Relaxed structures from a DFT study of Sb on C's site in SiC (P63mc); 4H polytype, hexagonal (h) C site, neutral

They can include metastable forms, forms that only their symmetry keeps from distorting, and reference structures, such as a clean host or a free molecule. Many lattices were held, and may come from another functional.

A supercell with the defect (35 C, 1 Sb and 36 Si atoms, net moment 1 μB), relaxed in r2SCAN:
72
Lattice="9.228 0 0 4.614 7.9917 0 0 0 10.0714" pbc="T T T"
Si 4.621 2.665 0.004
Si 3.078 5.324 0.007
Si 6.152 5.318 0.004
Si 7.695 7.987 0.003
C 1.585 2.684 1.8
C 7.648 2.686 1.786
C 4.619 7.938 1.799
C 4.616 2.663 1.881
C 3.078 5.324 1.881
C 6.152 5.324 1.881
C 9.234 5.325 1.885
C 7.691 7.989 1.896
C 10.771 7.985 1.884
Si 9.231 1.772 2.118
Si 3.085 1.779 2.513
Si 6.149 1.774 2.499
Si 4.615 4.438 2.511
Si 7.688 4.441 2.499
Si 10.775 4.438 2.504
Si 6.153 7.092 2.513
Si 9.233 7.1 2.523
Si 12.309 7.093 2.504
C 6.087 1.743 4.378
C 3.14 1.775 4.409
Sb 9.142 1.823 4.432
C 4.601 4.446 4.395
C 7.684 4.51 4.377
C 10.797 4.485 4.404
C 6.182 7.046 4.41
C 9.232 7.099 4.411
C 12.279 7.052 4.404
Si 4.647 2.677 5.047
Si 3.078 5.325 5.028
Si 6.156 5.289 5.047
Si 9.228 5.33 5.031
Si 7.697 7.986 5.035
Si 10.762 7.988 5.031
Si 1.843 2.827 5.172
Si 7.245 2.919 5.237
Si 4.623 7.643 5.173
C 4.602 2.652 6.937
C 3.084 5.322 6.922
C 6.155 5.34 6.937
C 9.231 5.325 6.916
C 7.697 7.985 6.917
C 10.768 7.988 6.916
C 1.586 2.685 7.002
C 7.672 2.673 7.033
C 4.618 7.937 7.002
Si 10.772 6.211 7.549
Si 1.556 0.875 7.556
Si 4.614 0.886 7.556
Si 7.685 0.877 7.56
Si 3.112 3.562 7.597
Si 6.123 3.567 7.555
Si 9.234 3.559 7.56
Si 4.621 6.176 7.597
Si 7.69 6.214 7.556
C 1.546 0.881 9.437
C 7.689 0.876 9.439
C 6.123 3.566 9.435
C 9.235 3.556 9.44
C 10.772 6.21 9.442
C 4.618 0.884 9.452
C 3.107 3.566 9.452
C 4.615 6.178 9.452
C 7.693 6.211 9.451
Si 1.573 2.679 10.011
Si 7.657 2.681 9.998
Si 4.617 7.951 10.011
Si 9.234 5.326 10.069
Si 10.769 7.984 10.069

A supercell with the defect (127 C, 1 Sb and 128 Si atoms, net moment 1 μB), relaxed in r2SCAN:
256
Lattice="12.304 0 0 6.152 10.6556 0 0 0 20.1428" pbc="T T T"
Si 6.152 0 -0.001
Si 10.765 7.99 -0.002
C 1.582 2.689 1.793
C 10.719 2.692 1.785
C 6.153 10.603 1.792
C 3.073 0.002 1.889
C 6.152 0.002 1.887
C 4.618 2.669 1.875
C 7.683 2.67 1.869
C 3.083 5.329 1.873
C 6.149 5.329 1.871
C 9.219 5.33 1.87
C 12.307 5.326 1.879
C 4.616 7.984 1.872
C 7.688 7.985 1.875
C 10.765 7.99 1.887
C 13.843 7.991 1.885
C 15.384 10.654 1.88
Si 12.304 1.775 2.121
Si 3.087 1.784 2.503
Si 6.154 1.781 2.518
Si 9.214 1.781 2.499
Si 4.62 4.443 2.512
Si 7.684 4.444 2.51
Si 13.854 4.448 2.501
Si 10.757 4.451 2.5
Si 6.153 7.099 2.511
Si 9.226 7.1 2.518
Si 12.305 7.104 2.518
Si 15.383 7.103 2.511
Si 7.69 9.755 2.503
Si 10.768 9.767 2.52
Si 13.844 9.769 2.518
Si 16.919 9.754 2.5
C 3.159 1.78 4.408
C 6.157 1.78 4.412
C 9.132 1.756 4.385
Sb 12.219 1.833 4.444
C 4.623 4.447 4.412
C 7.671 4.453 4.398
C 10.74 4.538 4.387
C 13.893 4.515 4.408
C 6.153 7.099 4.411
C 9.232 7.101 4.411
C 12.309 7.111 4.412
C 15.379 7.108 4.407
C 7.729 9.699 4.408
C 16.884 9.691 4.408
C 10.77 9.768 4.412
C 13.841 9.766 4.412
Si 6.155 0.004 5.036
Si 4.665 2.668 5.041
Si 6.154 5.329 5.04
Si 12.304 5.341 5.038
Si 3.106 5.368 5.042
Si 4.596 7.949 5.041
Si 7.713 7.946 5.041
Si 10.766 7.99 5.036
Si 13.84 7.995 5.038
Si 9.238 10.652 5.041
Si 15.371 10.654 5.037
Si 7.669 2.684 5.053
Si 9.2 5.338 5.055
Si 1.856 2.848 5.179
Si 10.302 2.935 5.243
Si 6.155 10.298 5.176
C 3.079 -0.001 6.927
C 9.229 0.002 6.927
C 4.62 2.67 6.934
C 7.669 2.66 6.945
C 3.086 5.333 6.936
C 6.154 5.326 6.935
C 9.223 5.35 6.948
C 12.305 5.327 6.927
C 4.615 7.982 6.935
C 7.689 7.984 6.934
C 10.768 7.992 6.924
C 13.845 7.991 6.925
C 12.305 10.654 6.924
C 1.589 2.69 7.014
C 10.743 2.68 7.043
C 6.156 10.598 7.012
Si 1.549 0.881 7.576
Si 4.621 0.89 7.559
Si 7.682 0.89 7.563
Si 10.76 0.883 7.581
Si 6.15 3.548 7.575
Si 3.113 3.572 7.616
Si 9.194 3.571 7.581
Si 12.306 3.559 7.584
Si 4.617 6.212 7.571
Si 7.692 6.216 7.573
Si 10.761 6.219 7.564
Si 13.846 6.217 7.56
Si 6.153 8.837 7.616
Si 9.229 8.872 7.559
Si 12.304 8.879 7.551
Si 15.38 8.876 7.56
C 12.303 8.877 9.447
C 1.538 0.885 9.463
C 4.613 0.888 9.453
C 7.69 0.885 9.457
C 10.763 0.88 9.468
C 3.091 3.559 9.489
C 6.149 3.552 9.465
C 9.209 3.559 9.479
C 12.307 3.555 9.47
C 4.614 6.213 9.462
C 7.686 6.213 9.464
C 10.766 6.212 9.457
C 13.843 6.213 9.454
C 6.151 8.858 9.489
C 9.225 8.876 9.453
C 15.38 8.876 9.454
Si 1.542 2.666 10.084
Si 4.622 2.662 10.091
Si 7.687 2.664 10.086
Si 10.758 2.667 10.076
Si 3.079 5.333 10.091
Si 6.152 5.326 10.085
Si 9.225 5.328 10.086
Si 12.305 5.33 10.082
Si 4.609 7.984 10.091
Si 7.694 7.983 10.091
Si 10.767 7.99 10.074
Si 13.841 7.991 10.073
Si 6.151 10.65 10.084
Si 9.23 10.653 10.078
Si 12.305 10.653 10.073
Si 15.378 10.652 10.081
C 1.54 2.663 11.967
C 4.617 2.661 11.972
C 7.687 2.661 11.97
C 10.766 2.664 11.964
C 6.152 5.328 11.969
C 9.229 5.331 11.97
C 12.305 5.33 11.966
C 15.38 5.331 11.971
C 7.694 7.99 11.972
C 10.767 7.992 11.96
C 13.841 7.992 11.96
C 16.915 7.99 11.971
C 6.153 10.654 11.967
C 9.23 10.654 11.963
C 12.304 10.654 11.96
C 15.379 10.654 11.966
Si 3.078 1.775 12.593
Si 6.154 1.772 12.595
Si 9.229 1.776 12.591
Si 12.304 1.777 12.59
Si 4.616 4.44 12.595
Si 7.692 4.44 12.594
Si 10.767 4.441 12.591
Si 13.843 4.441 12.593
Si 6.154 7.104 12.595
Si 9.233 7.105 12.595
Si 12.305 7.106 12.591
Si 15.378 7.106 12.596
Si 7.693 9.768 12.593
Si 10.769 9.767 12.59
Si 13.842 9.767 12.591
Si 16.918 9.768 12.593
C 3.079 1.776 14.482
C 6.154 1.774 14.483
C 9.23 1.777 14.481
C 12.306 1.778 14.481
C 4.616 4.441 14.484
C 7.693 4.441 14.484
C 10.769 4.442 14.481
C 13.844 4.442 14.482
C 6.155 7.106 14.484
C 9.234 7.107 14.483
C 12.306 7.108 14.483
C 15.379 7.107 14.483
C 7.694 9.769 14.482
C 10.77 9.768 14.482
C 13.843 9.768 14.482
C 16.919 9.769 14.482
Si 0.002 0 15.098
Si 3.08 0 15.102
Si 6.153 -0.001 15.106
Si 9.227 0 15.101
Si 1.54 2.665 15.098
Si 4.617 2.662 15.1
Si 7.69 2.662 15.099
Si 10.767 2.665 15.098
Si 6.154 5.328 15.103
Si 9.231 5.331 15.099
Si 12.305 5.331 15.101
Si 15.38 5.331 15.1
Si 7.695 7.992 15.1
Si 10.769 7.993 15.106
Si 13.842 7.994 15.106
Si 16.917 7.992 15.1
C 1.541 2.665 16.982
C 4.618 2.661 16.983
C 7.686 2.661 16.981
C 10.764 2.666 16.981
C 6.152 5.328 16.987
C 9.229 5.333 16.981
C 12.305 5.332 16.985
C 15.38 5.332 16.982
C 7.695 7.99 16.982
C 10.768 7.993 16.993
C 13.841 7.993 16.992
C 16.915 7.99 16.982
C 6.153 10.653 16.982
C 9.232 10.654 16.987
C 12.304 10.654 16.993
C 15.377 10.654 16.985
Si 1.541 0.885 17.603
Si 4.614 0.887 17.62
Si 7.689 0.887 17.618
Si 10.762 0.885 17.602
Si 3.085 3.557 17.598
Si 6.151 3.551 17.613
Si 9.217 3.557 17.597
Si 12.303 3.555 17.602
Si 4.613 6.215 17.613
Si 7.689 6.215 17.614
Si 10.765 6.216 17.618
Si 13.842 6.216 17.617
Si 6.152 8.868 17.598
Si 9.228 8.879 17.619
Si 12.303 8.879 17.625
Si 15.379 8.878 17.617
C 1.539 0.884 19.492
C 4.612 0.887 19.515
C 7.688 0.887 19.513
C 10.761 0.884 19.49
C 3.095 3.562 19.478
C 6.149 3.552 19.504
C 9.203 3.563 19.475
C 12.302 3.554 19.49
C 4.613 6.214 19.503
C 7.686 6.214 19.504
C 10.764 6.214 19.512
C 13.842 6.215 19.511
C 6.15 8.853 19.478
C 9.226 8.878 19.515
C 12.302 8.878 19.518
C 15.379 8.876 19.511
Si 3.075 0 20.135
Si 1.567 2.681 20.068
Si 4.618 2.667 20.129
Si 7.683 2.667 20.127
Si 10.732 2.682 20.067
Si 3.081 5.33 20.126
Si 6.15 5.328 20.129
Si 9.221 5.329 20.127
Si 12.305 5.327 20.13
Si 4.613 7.984 20.126
Si 7.689 7.985 20.129
Si 13.842 7.991 20.139
Si 6.151 10.619 20.068
Si 15.38 10.653 20.131

A supercell with the defect (35 C, 1 Sb and 36 Si atoms, net moment 1 μB), relaxed in HSE06 with r2SCAN's correction to the forces for the k-mesh:
72
Lattice="9.2062 0 0 4.6031 7.9728 0 0 0 10.0483" pbc="T T T"
Si 4.604 2.659 0.006
Si 6.133 5.308 0.005
Si 12.272 5.313 0.008
Si 7.671 7.969 0.003
C 1.58 2.681 1.795
C 7.628 2.683 1.782
C 4.606 7.922 1.795
C 3.068 0.001 1.891
C 4.603 2.66 1.878
C 3.069 5.315 1.878
C 6.135 5.315 1.878
C 9.21 5.315 1.881
C 10.744 7.969 1.881
Si 9.21 1.774 2.111
Si 3.077 1.78 2.507
Si 6.136 1.776 2.495
Si 4.605 4.433 2.506
Si 7.671 4.435 2.494
Si 10.75 4.432 2.499
Si 6.139 7.082 2.507
Si 9.211 7.089 2.517
Si 12.281 7.083 2.499
C 3.135 1.78 4.398
C 6.079 1.752 4.371
Sb 9.131 1.825 4.42
C 4.596 4.444 4.386
C 7.67 4.507 4.369
C 10.775 4.483 4.394
C 6.173 7.043 4.398
C 12.254 7.046 4.393
C 9.215 7.093 4.401
Si 3.077 0.002 5.023
Si 6.136 0.004 5.021
Si 4.633 2.676 5.033
Si 3.073 5.32 5.016
Si 6.141 5.29 5.034
Si 9.208 5.324 5.02
Si 1.84 2.829 5.162
Si 7.238 2.915 5.223
Si 4.612 7.63 5.163
C 6.137 0 6.902
C 4.592 2.65 6.919
C 3.075 5.314 6.905
C 6.14 5.33 6.919
C 9.208 5.316 6.901
C 7.678 7.97 6.902
C 1.581 2.682 6.987
C 7.65 2.671 7.016
C 4.606 7.922 6.987
Si 1.548 0.875 7.538
Si 4.599 0.885 7.539
Si 7.663 0.876 7.541
Si 6.103 3.561 7.542
Si 9.208 3.552 7.541
Si 7.668 6.2 7.539
Si 10.742 6.197 7.533
Si 3.102 3.556 7.579
Si 4.607 6.162 7.578
C 1.534 0.877 9.416
C 4.599 0.88 9.429
C 7.662 0.873 9.417
C 9.204 3.546 9.418
C 3.092 3.556 9.43
C 6.099 3.557 9.415
C 4.595 6.161 9.43
C 7.666 6.195 9.429
C 10.738 6.194 9.421
Si 1.564 2.674 9.985
Si 7.634 2.676 9.973
Si 9.207 5.315 10.046
Si 4.6 7.933 9.985
Si 10.738 7.966 10.046

A supercell with the defect (35 C, 1 Sb and 36 Si atoms, net moment 1 μB), relaxed in PBEsol with r2SCAN's correction to the forces for the k-mesh:
72
Lattice="9.2371 0 0 4.6185 7.9995 0 0 0 10.0796" pbc="T T T"
Si 4.614 2.667 0.007
Si 6.151 5.33 0.007
Si 12.312 5.331 0.009
Si 7.695 7.997 0
C 1.585 2.693 1.796
C 7.649 2.694 1.793
C 4.618 7.945 1.796
C 3.077 0 1.893
C 4.617 2.667 1.886
C 3.079 5.332 1.887
C 6.156 5.333 1.886
C 9.238 5.333 1.89
C 10.776 7.998 1.89
Si 9.239 1.78 2.1
Si 3.084 1.784 2.51
Si 6.156 1.782 2.506
Si 4.62 4.446 2.515
Si 7.695 4.448 2.506
Si 10.784 4.447 2.508
Si 6.158 7.108 2.51
Si 9.239 7.113 2.527
Si 12.32 7.108 2.508
C 3.143 1.777 4.405
C 6.102 1.767 4.395
Sb 9.214 1.801 4.429
C 4.62 4.453 4.404
C 7.687 4.513 4.395
C 10.805 4.503 4.403
C 6.199 7.071 4.405
C 9.244 7.117 4.416
C 12.288 7.071 4.403
Si 3.088 0.001 5.04
Si 6.157 0.001 5.04
Si 4.629 2.677 5.044
Si 3.083 5.336 5.038
Si 6.159 5.327 5.044
Si 9.24 5.342 5.04
Si 1.878 2.862 5.197
Si 7.316 2.892 5.217
Si 4.623 7.617 5.197
C 6.157 -0.001 6.924
C 4.614 2.661 6.934
C 6.161 5.34 6.934
C 9.237 5.334 6.924
C 12.315 5.333 6.93
C 7.7 7.998 6.923
C 1.58 2.69 7.018
C 7.663 2.686 7.026
C 4.619 7.953 7.018
Si 1.548 0.88 7.563
Si 4.615 0.889 7.56
Si 7.686 0.882 7.563
Si 3.113 3.571 7.596
Si 6.12 3.574 7.583
Si 9.234 3.563 7.563
Si 4.619 6.179 7.596
Si 7.692 6.219 7.56
Si 10.776 6.219 7.558
C 1.538 0.88 9.446
C 7.683 0.88 9.446
C 9.23 3.558 9.446
C 4.611 0.885 9.457
C 3.103 3.57 9.456
C 6.116 3.57 9.451
C 4.61 6.18 9.456
C 7.689 6.216 9.457
C 10.771 6.216 9.454
Si 1.567 2.684 10.01
Si 7.658 2.685 10.007
Si 4.613 7.96 10.01
Si 9.234 5.334 10.078
Si 10.771 7.995 10.078
